Relaxed structures from a DFT study of a neutral S atom on Si's site in H-covered Si(001)-2×1

They can include metastable forms and reference structures, such as a clean host or a free molecule. Learned potentials proposed many of the starting structures, and made any amorphous part.

A slab (H48SSi223), relaxed in r2SCAN+rVV10 with the first 64 atoms held:
272
Lattice="15.3748 0 0 0 15.3748 0 0 0 32.5" pbc="T T F"
H 1.133 1.922 6
H 2.711 1.922 6
H 4.977 1.922 6
H 6.554 1.922 6
H 8.82 1.922 6
H 10.398 1.922 6
H 12.664 1.922 6
H 14.242 1.922 6
H 1.133 5.766 6
H 2.711 5.766 6
H 4.977 5.766 6
H 6.554 5.766 6
H 8.82 5.766 6
H 10.398 5.766 6
H 12.664 5.766 6
H 14.242 5.766 6
H 1.133 9.609 6
H 2.711 9.609 6
H 4.977 9.609 6
H 6.554 9.609 6
H 8.82 9.609 6
H 10.398 9.609 6
H 12.664 9.609 6
H 14.242 9.609 6
H 1.133 13.453 6
H 2.711 13.453 6
H 4.977 13.453 6
H 6.554 13.453 6
H 8.82 13.453 6
H 10.398 13.453 6
H 12.664 13.453 6
H 14.242 13.453 6
Si 0 1.922 6.968
Si 3.844 1.922 6.968
Si 7.687 1.922 6.968
Si 11.531 1.922 6.968
Si 0 5.766 6.968
Si 3.844 5.766 6.968
Si 7.687 5.766 6.968
Si 11.531 5.766 6.968
Si 0 9.609 6.968
Si 3.844 9.609 6.968
Si 7.687 9.609 6.968
Si 11.531 9.609 6.968
Si 0 13.453 6.968
Si 3.844 13.453 6.968
Si 7.687 13.453 6.968
Si 11.531 13.453 6.968
Si 0 0 8.327
Si 3.844 0 8.327
Si 7.687 0 8.327
Si 11.531 0 8.327
Si 0 3.844 8.327
Si 3.844 3.844 8.327
Si 7.687 3.844 8.327
Si 11.531 3.844 8.327
Si 0 7.687 8.327
Si 3.844 7.687 8.327
Si 7.687 7.687 8.327
Si 11.531 7.687 8.327
Si 0 11.531 8.327
Si 3.844 11.531 8.327
Si 7.687 11.531 8.327
Si 11.531 11.531 8.327
Si 1.922 0 9.681
Si 5.766 0 9.687
Si 9.609 0 9.681
Si 13.453 0 9.687
Si 1.922 3.843 9.682
Si 5.766 3.844 9.687
Si 9.609 3.844 9.681
Si 13.453 3.844 9.687
Si 1.922 7.687 9.682
Si 5.766 7.687 9.688
Si 9.609 7.687 9.681
Si 13.453 7.687 9.688
Si 1.922 11.532 9.682
Si 5.766 11.531 9.687
Si 9.609 11.531 9.681
Si 13.453 11.531 9.687
Si 1.921 1.92 11.038
Si 5.767 1.922 11.048
Si 9.61 1.921 11.036
Si 13.452 1.922 11.048
Si 1.921 5.765 11.038
Si 5.766 5.765 11.048
Si 9.61 5.765 11.036
Si 13.453 5.765 11.048
Si 1.921 9.61 11.038
Si 5.766 9.609 11.048
Si 9.61 9.609 11.037
Si 13.453 9.61 11.048
Si 1.921 13.455 11.038
Si 5.767 13.453 11.048
Si 9.61 13.453 11.036
Si 13.452 13.453 11.048
Si 0.004 1.92 12.402
Si 3.839 1.921 12.4
Si 7.696 1.921 12.401
Si 11.524 1.922 12.402
Si 0.006 5.764 12.402
Si 3.837 5.765 12.401
Si 7.695 5.765 12.401
Si 11.524 5.765 12.402
Si 0.006 9.61 12.402
Si 3.837 9.61 12.401
Si 7.695 9.61 12.401
Si 11.524 9.61 12.402
Si 0.004 13.455 12.402
Si 3.839 13.454 12.4
Si 7.696 13.453 12.401
Si 11.524 13.454 12.402
Si 0.003 0 13.765
Si 3.839 0 13.76
Si 7.701 0 13.762
Si 11.52 0 13.761
Si 0.008 3.841 13.76
Si 3.833 3.842 13.759
Si 7.7 3.842 13.76
Si 11.52 3.843 13.761
Si 0.008 7.687 13.76
Si 3.833 7.688 13.759
Si 7.7 7.687 13.759
Si 11.521 7.688 13.76
Si 0.009 11.534 13.76
Si 3.833 11.533 13.759
Si 7.7 11.532 13.76
Si 11.52 11.532 13.761
Si 1.923 0 15.132
Si 5.772 0 15.102
Si 9.611 0 15.145
Si 13.445 0 15.108
Si 1.921 3.84 15.139
Si 5.767 3.841 15.095
Si 9.61 3.843 15.143
Si 13.451 3.841 15.099
Si 1.921 7.687 15.138
Si 5.767 7.687 15.095
Si 9.61 7.687 15.142
Si 13.451 7.687 15.099
Si 1.921 11.534 15.139
Si 5.767 11.534 15.095
Si 9.61 11.532 15.143
Si 13.451 11.534 15.099
Si 5.766 5.763 16.442
Si 13.452 5.763 16.446
Si 5.766 9.611 16.442
Si 13.452 9.612 16.446
Si 1.921 1.916 16.504
Si 5.772 1.923 16.452
Si 9.612 1.921 16.514
Si 13.445 1.924 16.458
Si 1.917 5.764 16.503
Si 9.613 5.765 16.51
Si 1.917 9.611 16.503
Si 9.613 9.609 16.51
Si 1.921 13.459 16.504
Si 5.772 13.452 16.452
Si 9.612 13.453 16.514
Si 13.445 13.45 16.458
Si 3.876 1.915 17.831
Si 7.662 1.924 17.846
Si 15.344 1.916 17.833
Si 3.874 5.761 17.825
Si 7.655 5.763 17.832
Si 11.567 5.763 17.841
Si 15.341 5.764 17.835
Si 3.874 9.613 17.825
Si 7.655 9.612 17.832
Si 11.567 9.611 17.841
Si 15.341 9.611 17.835
Si 3.876 13.46 17.831
Si 7.662 13.451 17.846
Si 15.344 13.458 17.833
Si 11.556 1.928 17.857
Si 11.556 13.446 17.857
Si 3.894 0 19.202
Si 7.644 0 19.205
Si 11.575 0 19.211
Si 15.322 0 19.199
Si 3.881 3.838 19.182
Si 15.325 3.836 19.187
Si 7.653 3.851 19.205
Si 11.571 3.854 19.221
Si 3.879 7.687 19.175
Si 7.64 7.688 19.184
Si 11.6 7.687 19.193
Si 15.32 7.687 19.193
Si 3.881 11.537 19.182
Si 7.653 11.524 19.205
Si 11.571 11.52 19.221
Si 15.326 11.538 19.187
Si 1.918 3.841 20.45
Si 1.919 7.687 20.447
Si 9.618 7.687 20.429
Si 1.918 11.534 20.45
Si 1.92 0 20.455
Si 9.606 0 20.475
Si 9.602 3.878 20.505
Si 9.602 11.497 20.505
Si 5.759 3.821 20.626
Si 13.463 3.843 20.649
Si 5.754 7.688 20.619
Si 13.463 11.532 20.649
Si 5.759 11.554 20.626
Si 5.771 0 20.66
Si 13.451 0 20.663
Si 13.464 7.687 20.665
Si 1.918 1.922 21.775
Si 9.612 1.931 21.793
Si 1.916 5.765 21.768
Si 9.673 5.834 21.824
Si 9.672 9.541 21.824
Si 1.915 9.61 21.768
Si 9.612 13.443 21.793
Si 1.919 13.453 21.775
Si 5.729 5.751 21.995
Si 13.448 5.751 22.047
Si 5.728 9.623 21.995
Si 13.448 9.623 22.047
Si 5.768 1.924 22.057
Si 13.447 1.926 22.053
Si 13.447 13.449 22.053
Si 5.768 13.451 22.056
Si 7.769 5.762 23.194
Si 7.769 9.612 23.194
Si 0.111 1.924 23.279
Si 3.729 1.921 23.276
Si 7.802 1.949 23.293
Si 11.417 1.94 23.298
Si 0.11 5.765 23.27
Si 3.725 5.759 23.269
Si 11.465 5.87 23.346
Si 11.465 9.505 23.346
Si 0.109 9.609 23.27
Si 3.725 9.615 23.268
Si 7.802 13.425 23.292
Si 11.417 13.435 23.298
Si 0.111 13.451 23.279
Si 3.729 13.453 23.276
H 6.186 7.688 24.37
Si 0.718 0 24.497
Si 3.124 0 24.498
Si 8.409 0 24.509
Si 10.816 0 24.502
Si 0.719 3.848 24.495
Si 3.124 3.841 24.497
Si 8.429 3.9 24.517
Si 10.837 3.898 24.487
Si 0.713 7.687 24.49
Si 3.122 7.687 24.482
S 7.559 7.688 24.478
Si 0.719 11.527 24.495
Si 3.124 11.533 24.497
Si 8.428 11.475 24.517
Si 10.837 11.477 24.488
Si 10.932 7.687 24.728
H 12.089 7.687 25.702
H 0.185 0 25.891
H 3.666 0 25.889
H 7.873 0 25.903
H 11.34 0 25.9
H 0.186 3.851 25.89
H 3.672 3.851 25.886
H 7.85 3.919 25.892
H 11.333 3.86 25.896
H 0.2 7.687 25.891
H 3.68 7.688 25.869
H 0.186 11.524 25.89
H 3.672 11.524 25.886
H 7.85 11.457 25.892
H 11.333 11.515 25.896

A slab (H48SSi223), relaxed in r2SCAN+rVV10 with the first 64 atoms held:
272
Lattice="15.3748 0 0 0 15.3748 0 0 0 32.5" pbc="T T F"
H 1.133 1.922 6
H 2.711 1.922 6
H 4.977 1.922 6
H 6.554 1.922 6
H 8.82 1.922 6
H 10.398 1.922 6
H 12.664 1.922 6
H 14.242 1.922 6
H 1.133 5.766 6
H 2.711 5.766 6
H 4.977 5.766 6
H 6.554 5.766 6
H 8.82 5.766 6
H 10.398 5.766 6
H 12.664 5.766 6
H 14.242 5.766 6
H 1.133 9.609 6
H 2.711 9.609 6
H 4.977 9.609 6
H 6.554 9.609 6
H 8.82 9.609 6
H 10.398 9.609 6
H 12.664 9.609 6
H 14.242 9.609 6
H 1.133 13.453 6
H 2.711 13.453 6
H 4.977 13.453 6
H 6.554 13.453 6
H 8.82 13.453 6
H 10.398 13.453 6
H 12.664 13.453 6
H 14.242 13.453 6
Si 0 1.922 6.968
Si 3.844 1.922 6.968
Si 7.687 1.922 6.968
Si 11.531 1.922 6.968
Si 0 5.766 6.968
Si 3.844 5.766 6.968
Si 7.687 5.766 6.968
Si 11.531 5.766 6.968
Si 0 9.609 6.968
Si 3.844 9.609 6.968
Si 7.687 9.609 6.968
Si 11.531 9.609 6.968
Si 0 13.453 6.968
Si 3.844 13.453 6.968
Si 7.687 13.453 6.968
Si 11.531 13.453 6.968
Si 0 0 8.327
Si 3.844 0 8.327
Si 7.687 0 8.327
Si 11.531 0 8.327
Si 0 3.844 8.327
Si 3.844 3.844 8.327
Si 7.687 3.844 8.327
Si 11.531 3.844 8.327
Si 0 7.687 8.327
Si 3.844 7.687 8.327
Si 7.687 7.687 8.327
Si 11.531 7.687 8.327
Si 0 11.531 8.327
Si 3.844 11.531 8.327
Si 7.687 11.531 8.327
Si 11.531 11.531 8.327
Si 1.922 -0.001 9.682
Si 5.766 0 9.687
Si 9.61 0 9.681
Si 13.452 0.001 9.686
Si 1.922 3.844 9.682
Si 5.766 3.844 9.687
Si 9.609 3.844 9.681
Si 13.453 3.844 9.687
Si 1.922 7.688 9.682
Si 5.766 7.687 9.687
Si 9.609 7.687 9.681
Si 13.453 7.688 9.687
Si 1.922 11.532 9.682
Si 5.766 11.531 9.687
Si 9.61 11.531 9.681
Si 13.452 11.53 9.686
Si 1.923 1.921 11.039
Si 5.767 1.922 11.048
Si 9.61 1.922 11.037
Si 13.453 1.922 11.048
Si 1.922 5.766 11.039
Si 5.767 5.766 11.048
Si 9.61 5.765 11.037
Si 13.452 5.766 11.048
Si 1.923 9.61 11.039
Si 5.767 9.609 11.048
Si 9.61 9.609 11.037
Si 13.453 9.609 11.048
Si 1.92 13.453 11.04
Si 5.767 13.453 11.047
Si 9.609 13.453 11.036
Si 13.447 13.453 11.042
Si 0.006 1.921 12.402
Si 3.84 1.921 12.401
Si 7.696 1.921 12.402
Si 11.524 1.922 12.402
Si 0.005 5.765 12.402
Si 3.839 5.766 12.402
Si 7.696 5.765 12.402
Si 11.524 5.766 12.402
Si 0.006 9.61 12.402
Si 3.84 9.61 12.401
Si 7.696 9.609 12.402
Si 11.524 9.61 12.402
Si 3.841 13.453 12.4
Si 7.696 13.452 12.401
Si 11.523 13.453 12.402
Si 15.37 13.453 12.394
Si 3.84 -0.001 13.759
Si 7.701 -0.001 13.761
Si 11.519 0 13.762
Si 0.009 3.843 13.761
Si 3.838 3.843 13.761
Si 7.7 3.843 13.761
Si 11.521 3.844 13.761
Si 0.01 7.688 13.761
Si 3.838 7.688 13.761
Si 7.7 7.688 13.761
Si 11.521 7.688 13.761
Si 0.002 11.536 13.756
Si 3.839 11.532 13.76
Si 7.7 11.531 13.761
Si 11.519 11.531 13.762
Si 0.002 15.37 13.756
Si 5.773 0 15.101
Si 9.61 0 15.146
Si 13.447 0.003 15.103
Si 1.924 3.842 15.137
Si 5.77 3.843 15.1
Si 9.611 3.843 15.143
Si 13.451 3.843 15.101
Si 1.924 7.689 15.137
Si 5.77 7.688 15.1
Si 9.61 7.688 15.143
Si 13.451 7.688 15.1
Si 1.918 11.542 15.124
Si 5.773 11.531 15.101
Si 9.61 11.531 15.146
Si 13.447 11.528 15.103
Si 1.918 15.364 15.124
Si 5.769 5.766 16.448
Si 1.914 1.906 16.484
Si 5.77 1.922 16.451
Si 9.607 1.923 16.515
Si 13.442 1.926 16.458
Si 1.931 5.766 16.504
Si 9.61 5.765 16.511
Si 13.454 5.765 16.451
Si 1.915 9.626 16.483
Si 5.77 9.61 16.451
Si 9.607 9.608 16.515
Si 13.443 9.605 16.458
Si 1.938 13.453 16.505
Si 5.777 13.453 16.453
Si 9.612 13.453 16.516
Si 13.456 13.453 16.45
Si 3.861 1.902 17.808
Si 15.346 1.915 17.826
Si 3.881 5.766 17.837
Si 7.659 5.765 17.842
Si 11.563 5.765 17.843
Si 15.35 5.765 17.83
Si 3.86 9.629 17.808
Si 15.346 9.615 17.826
Si 3.893 13.452 17.845
Si 11.567 13.453 17.843
Si 15.356 13.453 17.825
Si 7.66 1.928 17.851
Si 11.552 1.93 17.858
Si 7.66 9.602 17.851
Si 11.552 9.601 17.858
Si 7.663 13.453 17.851
Si 3.91 0.004 19.199
Si 7.65 0.005 19.209
Si 11.586 0 19.207
Si 3.88 3.816 19.159
Si 15.337 3.837 19.18
Si 7.633 3.852 19.211
Si 11.566 3.862 19.223
Si 3.881 7.716 19.16
Si 7.633 7.677 19.211
Si 11.566 7.669 19.223
Si 15.337 7.694 19.181
Si 3.911 11.527 19.198
Si 7.65 11.526 19.209
Si 11.586 11.532 19.206
Si 15.348 11.536 19.185
Si 15.346 15.369 19.186
Si 1.928 3.84 20.442
Si 1.929 7.691 20.442
Si 1.938 -0.001 20.452
Si 9.619 0 20.474
Si 9.588 3.857 20.505
Si 9.588 7.675 20.504
Si 1.94 11.532 20.451
Si 9.619 11.532 20.473
Si 5.728 3.844 20.61
Si 13.47 3.837 20.638
Si 5.73 7.686 20.612
Si 13.47 7.694 20.638
Si 13.477 11.543 20.638
Si 13.476 15.363 20.639
Si 5.783 0.012 20.671
Si 5.784 11.519 20.671
Si 1.946 1.922 21.769
Si 9.641 1.926 21.798
Si 1.905 5.765 21.755
Si 1.948 9.609 21.769
Si 9.642 9.607 21.798
Si 1.94 13.453 21.773
Si 9.62 13.453 21.796
Si 5.62 5.765 21.887
Si 9.729 5.766 21.864
Si 13.498 1.909 22.025
Si 13.512 5.765 22.014
Si 13.498 9.623 22.024
Si 13.474 13.453 22.05
Si 5.79 1.957 22.051
Si 5.79 9.574 22.052
Si 5.782 13.452 22.055
Si 3.711 5.765 23.225
Si 0.141 1.919 23.273
Si 3.753 1.929 23.278
Si 11.484 1.9 23.263
Si 7.839 1.983 23.3
Si 0.126 5.766 23.268
Si 11.559 5.766 23.334
Si 7.839 9.549 23.3
Si 0.142 9.612 23.271
Si 3.753 9.601 23.279
Si 11.484 9.633 23.264
Si 0.134 13.453 23.279
Si 3.747 13.453 23.279
Si 7.812 13.453 23.3
Si 11.44 13.452 23.284
S 8.06 5.768 23.414
Si 0.741 0 24.498
Si 3.147 0.004 24.495
Si 8.435 0.03 24.507
Si 10.841 0.003 24.502
Si 0.73 3.846 24.489
Si 8.657 3.823 24.546
Si 11.015 3.812 24.53
Si 3.134 3.858 24.479
Si 0.73 7.685 24.489
Si 3.135 7.671 24.478
Si 8.661 7.71 24.547
Si 11.018 7.721 24.53
Si 0.741 11.531 24.497
Si 3.147 11.527 24.496
Si 8.434 11.502 24.509
Si 10.839 11.528 24.503
H 0.202 0.004 25.89
H 3.683 0.002 25.889
H 7.912 0.029 25.906
H 11.382 0.013 25.893
H 0.186 3.846 25.881
H 11.568 3.795 25.916
H 3.68 3.877 25.869
H 8.009 4.106 25.857
H 8.013 7.429 25.858
H 0.187 7.687 25.88
H 3.68 7.651 25.869
H 11.572 7.737 25.915
H 0.202 11.527 25.89
H 3.683 11.53 25.89
H 7.909 11.503 25.907
H 11.382 11.519 25.894

A slab (H48SSi223), relaxed in r2SCAN+rVV10 with the first 64 atoms held:
272
Lattice="15.3748 0 0 0 15.3748 0 0 0 32.5" pbc="T T F"
H 1.133 1.922 6
H 2.711 1.922 6
H 4.977 1.922 6
H 6.554 1.922 6
H 8.82 1.922 6
H 10.398 1.922 6
H 12.664 1.922 6
H 14.242 1.922 6
H 1.133 5.766 6
H 2.711 5.766 6
H 4.977 5.766 6
H 6.554 5.766 6
H 8.82 5.766 6
H 10.398 5.766 6
H 12.664 5.766 6
H 14.242 5.766 6
H 1.133 9.609 6
H 2.711 9.609 6
H 4.977 9.609 6
H 6.554 9.609 6
H 8.82 9.609 6
H 10.398 9.609 6
H 12.664 9.609 6
H 14.242 9.609 6
H 1.133 13.453 6
H 2.711 13.453 6
H 4.977 13.453 6
H 6.554 13.453 6
H 8.82 13.453 6
H 10.398 13.453 6
H 12.664 13.453 6
H 14.242 13.453 6
Si 0 1.922 6.968
Si 3.844 1.922 6.968
Si 7.687 1.922 6.968
Si 11.531 1.922 6.968
Si 0 5.766 6.968
Si 3.844 5.766 6.968
Si 7.687 5.766 6.968
Si 11.531 5.766 6.968
Si 0 9.609 6.968
Si 3.844 9.609 6.968
Si 7.687 9.609 6.968
Si 11.531 9.609 6.968
Si 0 13.453 6.968
Si 3.844 13.453 6.968
Si 7.687 13.453 6.968
Si 11.531 13.453 6.968
Si 0 0 8.327
Si 3.844 0 8.327
Si 7.687 0 8.327
Si 11.531 0 8.327
Si 0 3.844 8.327
Si 3.844 3.844 8.327
Si 7.687 3.844 8.327
Si 11.531 3.844 8.327
Si 0 7.687 8.327
Si 3.844 7.687 8.327
Si 7.687 7.687 8.327
Si 11.531 7.687 8.327
Si 0 11.531 8.327
Si 3.844 11.531 8.327
Si 7.687 11.531 8.327
Si 11.531 11.531 8.327
Si 1.922 0 9.682
Si 5.766 0 9.687
Si 9.609 0 9.682
Si 13.453 0 9.686
Si 1.922 3.843 9.681
Si 5.766 3.844 9.687
Si 9.609 3.843 9.682
Si 13.453 3.843 9.687
Si 1.922 7.688 9.682
Si 5.766 7.687 9.687
Si 9.609 7.688 9.681
Si 13.453 7.688 9.687
Si 1.922 11.531 9.682
Si 5.766 11.531 9.687
Si 9.609 11.532 9.682
Si 13.453 11.531 9.686
Si 1.922 1.921 11.038
Si 5.766 1.922 11.048
Si 9.609 1.921 11.038
Si 13.453 1.921 11.048
Si 1.921 5.766 11.037
Si 5.766 5.766 11.048
Si 9.61 5.766 11.037
Si 13.453 5.766 11.047
Si 1.922 9.61 11.038
Si 5.766 9.609 11.048
Si 9.609 9.61 11.038
Si 13.453 9.61 11.048
Si 1.922 13.453 11.039
Si 5.766 13.453 11.049
Si 9.609 13.453 11.038
Si 13.453 13.453 11.044
Si 0.006 1.92 12.402
Si 3.837 1.921 12.402
Si 7.694 1.922 12.402
Si 11.525 1.92 12.402
Si 0.006 5.766 12.401
Si 3.837 5.766 12.401
Si 7.695 5.766 12.401
Si 11.525 5.765 12.401
Si 0.006 9.611 12.402
Si 3.838 9.61 12.402
Si 7.694 9.61 12.402
Si 11.525 9.611 12.402
Si 0.004 13.453 12.399
Si 3.838 13.453 12.403
Si 7.694 13.453 12.403
Si 11.527 13.453 12.399
Si 3.834 0 13.763
Si 7.697 0.001 13.763
Si 0.009 3.843 13.759
Si 3.833 3.844 13.76
Si 7.699 3.844 13.76
Si 11.522 3.843 13.759
Si 0.009 7.688 13.759
Si 3.833 7.687 13.76
Si 7.698 7.687 13.76
Si 11.522 7.688 13.759
Si 0.009 11.534 13.76
Si 3.835 11.53 13.762
Si 7.698 11.531 13.763
Si 11.522 11.533 13.76
Si 0.009 15.373 13.761
Si 11.522 15.372 13.76
Si 5.766 0.001 15.102
Si 13.452 0 15.1
Si 1.92 3.842 15.138
Si 5.766 3.844 15.097
Si 9.612 3.842 15.139
Si 13.453 3.844 15.098
Si 1.92 7.689 15.138
Si 5.766 7.687 15.097
Si 9.611 7.689 15.139
Si 13.453 7.687 15.098
Si 1.921 11.534 15.139
Si 5.766 11.53 15.102
Si 9.611 11.533 15.141
Si 13.453 11.531 15.1
Si 1.921 15.372 15.14
Si 9.61 15.373 15.14
Si 13.452 1.923 16.45
Si 5.766 5.766 16.447
Si 13.453 5.765 16.448
Si 1.918 1.92 16.506
Si 5.766 1.926 16.451
Si 9.613 1.92 16.506
Si 1.917 5.766 16.503
Si 9.615 5.765 16.504
Si 1.917 9.612 16.504
Si 5.766 9.606 16.451
Si 9.613 9.611 16.506
Si 13.452 9.608 16.45
Si 1.926 13.453 16.512
Si 5.766 13.453 16.454
Si 9.607 13.453 16.513
Si 13.453 13.453 16.45
Si 3.874 1.923 17.835
Si 7.658 1.921 17.837
Si 11.564 1.924 17.841
Si 15.342 1.922 17.839
Si 3.869 5.767 17.829
Si 7.662 5.764 17.83
Si 11.564 5.766 17.84
Si 15.342 5.765 17.839
Si 3.873 9.612 17.834
Si 7.657 9.607 17.837
Si 11.564 9.607 17.841
Si 15.341 9.608 17.839
Si 3.88 13.454 17.847
Si 7.653 13.452 17.847
Si 11.562 13.454 17.839
Si 15.345 13.452 17.837
Si 3.895 0.008 19.203
Si 7.641 0.006 19.203
Si 11.579 0.001 19.197
Si 15.33 -0.001 19.196
Si 3.875 3.849 19.188
Si 7.656 3.848 19.189
Si 11.579 3.846 19.202
Si 15.324 3.844 19.2
Si 3.873 7.686 19.184
Si 7.656 7.681 19.19
Si 11.579 7.685 19.202
Si 15.325 7.686 19.2
Si 3.892 11.525 19.203
Si 7.639 11.523 19.203
Si 11.577 11.531 19.197
Si 15.329 11.53 19.196
Si 1.923 0.002 20.459
Si 9.612 0.003 20.461
Si 1.918 3.844 20.462
Si 9.611 3.847 20.466
Si 1.918 7.686 20.462
Si 9.612 7.684 20.467
Si 1.921 11.528 20.459
Si 9.61 11.528 20.46
Si 5.764 3.769 20.574
Si 5.761 7.765 20.57
Si 13.454 11.533 20.647
Si 13.455 15.372 20.647
Si 5.769 0.019 20.659
Si 13.454 3.846 20.658
Si 13.453 7.684 20.658
Si 5.766 11.513 20.659
Si 1.923 1.922 21.785
Si 9.612 1.924 21.788
Si 1.922 5.765 21.781
Si 9.606 5.765 21.791
Si 1.922 9.608 21.785
Si 9.611 9.608 21.787
Si 1.923 13.453 21.777
Si 9.611 13.453 21.778
Si 13.456 1.916 22.043
S 5.761 5.765 22.041
Si 13.454 9.614 22.043
Si 5.767 13.453 22.048
Si 13.454 13.452 22.046
Si 5.77 1.941 22.071
Si 13.454 5.765 22.06
Si 5.767 9.59 22.07
Si 0.108 1.918 23.281
Si 3.73 1.922 23.291
Si 7.807 1.924 23.297
Si 11.43 1.916 23.282
Si 0.12 5.765 23.282
Si 3.65 5.766 23.336
Si 11.415 5.765 23.285
Si 0.107 9.614 23.281
Si 3.729 9.608 23.292
Si 7.805 9.606 23.294
Si 11.427 9.613 23.281
Si 0.113 13.453 23.278
Si 3.733 13.452 23.277
Si 7.801 13.452 23.278
Si 11.421 13.452 23.278
Si 7.887 5.761 23.358
Si 0.712 3.837 24.504
Si 3.116 3.828 24.527
Si 8.43 3.824 24.541
Si 10.833 3.833 24.508
Si 0.709 7.694 24.503
Si 3.114 7.702 24.528
Si 8.425 7.704 24.537
Si 10.828 7.695 24.507
Si 0.719 11.535 24.5
Si 3.124 11.536 24.502
Si 8.409 11.535 24.503
Si 10.815 11.533 24.5
Si 0.719 15.372 24.5
Si 3.124 15.369 24.502
Si 8.411 15.368 24.503
Si 10.816 15.37 24.5
H 0.171 3.845 25.896
H 3.66 3.842 25.917
H 7.889 3.829 25.932
H 11.381 3.84 25.897
H 0.168 7.684 25.896
H 3.658 7.689 25.917
H 7.885 7.7 25.928
H 11.374 7.689 25.897
H 0.182 11.535 25.893
H 3.661 11.537 25.895
H 7.872 11.537 25.896
H 11.351 11.533 25.894
H 0.183 15.372 25.894
H 3.663 15.369 25.895
H 7.874 15.367 25.897
H 11.353 15.369 25.894
